Relaxed structures: RaMnTeO6

One point defect at a time was put into RaMnTeO6: O vacancy; Te interstitial; Xe interstitial. The perfect cell has 27 atoms. Its lattice was held, and the atoms relaxed.

RaMnTeO6 (P312), spin-polarized, relaxed in r2SCAN:
{"group": "P312", "cell": {"a": 5.123, "c": 6.006}, "sites": [["Mn", "1d", "1/3", "2/3", 0.5], ["O", "6l", 0.0035, 0.3885, 0.6801], ["Ra", "1a", 0, 0, 0], ["Te", "1f", "2/3", "1/3", 0.5]]}

A neutral Te interstitial in RaMnTeO6 (P312), 27-atom cell, spin-polarized, relaxed in r2SCAN:
{"group": "R32", "cell": {"a": 8.873, "c": 18.018}, "sites": [["Mn", "9d", 0, 0.669, 0], ["O", "18f", 0.0605, 0.8624, 0.9382], ["O", "18f", 0.0686, 0.8584, 0.2646], ["O", "18f", 0.0943, 0.888, 0.618], ["Ra", "9e", 0, 0.3708, 0.5], ["Te", "3a", 0, 0, 0], ["Te", "3b", 0, 0, 0.5], ["Te", "6c", 0, 0, 0.3204]]}

A neutral Te interstitial in RaMnTeO6 (P312), 27-atom cell, spin-polarized, relaxed in PBEsol:
{"group": "R32", "cell": {"a": 8.873, "c": 17.81}, "sites": [["Mn", "9e", 0, 0.6679, 0.5], ["O", "18f", 0.059, 0.8594, 0.4369], ["O", "18f", 0.0696, 0.8571, 0.7639], ["O", "18f", 0.0917, 0.8844, 0.1162], ["Ra", "9d", 0, 0.3707, 0], ["Te", "3a", 0, 0, 0], ["Te", "3b", 0, 0, 0.5], ["Te", "6c", 0, 0, 0.1799]]}

A neutral Xe interstitial in RaMnTeO6 (P312), 27-atom cell, spin-polarized, relaxed in r2SCAN:
{"group": "R32", "cell": {"a": 8.873, "c": 18.018}, "sites": [["Mn", "9d", 0, 0.6694, 0], ["O", "18f", 0.0512, 0.8577, 0.9365], ["O", "18f", 0.0682, 0.8559, 0.2622], ["O", "18f", 0.1053, 0.8897, 0.6254], ["Ra", "9e", 0, 0.3748, 0.5], ["Te", "3a", 0, 0, 0], ["Te", "6c", 0, 0, 0.3187], ["Xe", "3b", 0, 0, 0.5]]}

A neutral Xe interstitial in RaMnTeO6 (P312), 27-atom cell, spin-polarized, relaxed in PBEsol:
{"group": "R32", "cell": {"a": 8.873, "c": 17.81}, "sites": [["Mn", "9e", 0, 0.6693, 0.5], ["O", "18f", 0.0513, 0.8564, 0.4353], ["O", "18f", 0.0686, 0.8546, 0.7617], ["O", "18f", 0.1062, 0.8882, 0.1242], ["Ra", "9d", 0, 0.3729, 0], ["Te", "3b", 0, 0, 0.5], ["Te", "6c", 0, 0, 0.1808], ["Xe", "3a", 0, 0, 0]]}
